Relaxed crystal structures

Sr2NiIrO6 (I4/m), relaxed in r2SCAN+U:
{"group": "I4/m", "cell": {"a": 5.526, "c": 7.973}, "sites": [["Sr", "4d", 0, 0.5, 0.25], ["Ni", "2a", 0, 0, 0], ["Ir", "2b", 0, 0, 0.5], ["O", "4e", 0, 0, 0.258], ["O", "8h", 0.2155, 0.2988, 0]]}

La2NiMnO6 (I4/m), relaxed in r2SCAN+U:
{"group": "I4/m", "cell": {"a": 5.442, "c": 7.829}, "sites": [["La", "4d", 0, 0.5, 0.25], ["Ni", "2a", 0, 0, 0], ["Mn", "2b", 0, 0, 0.5], ["O", "4e", 0, 0, 0.2577], ["O", "8h", 0.2086, 0.3072, 0]]}

La2NiCrO6 (P-1), relaxed in r2SCAN+U:
{"group": "P-1", "cell": {"a": 5.424, "b": 5.469, "c": 5.487, "alpha": 60.3, "beta": 60.92, "gamma": 89.83}, "sites": [["La", "2i", 0.2438, 0.7437, 0.505], ["Ni", "1a", 0, 0, 0], ["Cr", "1e", 0.5, 0.5, 0], ["O", "2i", 0.2088, 0.2979, 0.0116], ["O", "2i", 0.2261, 0.3014, 0.4897], ["O", "2i", 0.3345, 0.8144, 0.9325]]}

LaNiO3 (I4/mcm), relaxed in r2SCAN+U:
{"group": "I4/mcm", "cell": {"a": 5.4, "c": 7.78}, "sites": [["La", "4b", 0, 0.5, 0.25], ["Ni", "4c", 0, 0, 0], ["O", "4a", 0, 0, 0.25], ["O", "8h", 0.2066, 0.7066, 0]]}

Sr2NiRuO6 (I4/m), relaxed in r2SCAN+U:
{"group": "I4/m", "cell": {"a": 5.502, "c": 7.937}, "sites": [["Sr", "4d", 0, 0.5, 0.25], ["Ni", "2a", 0, 0, 0], ["Ru", "2b", 0, 0, 0.5], ["O", "4e", 0, 0, 0.2575], ["O", "8h", 0.223, 0.2918, 0]]}
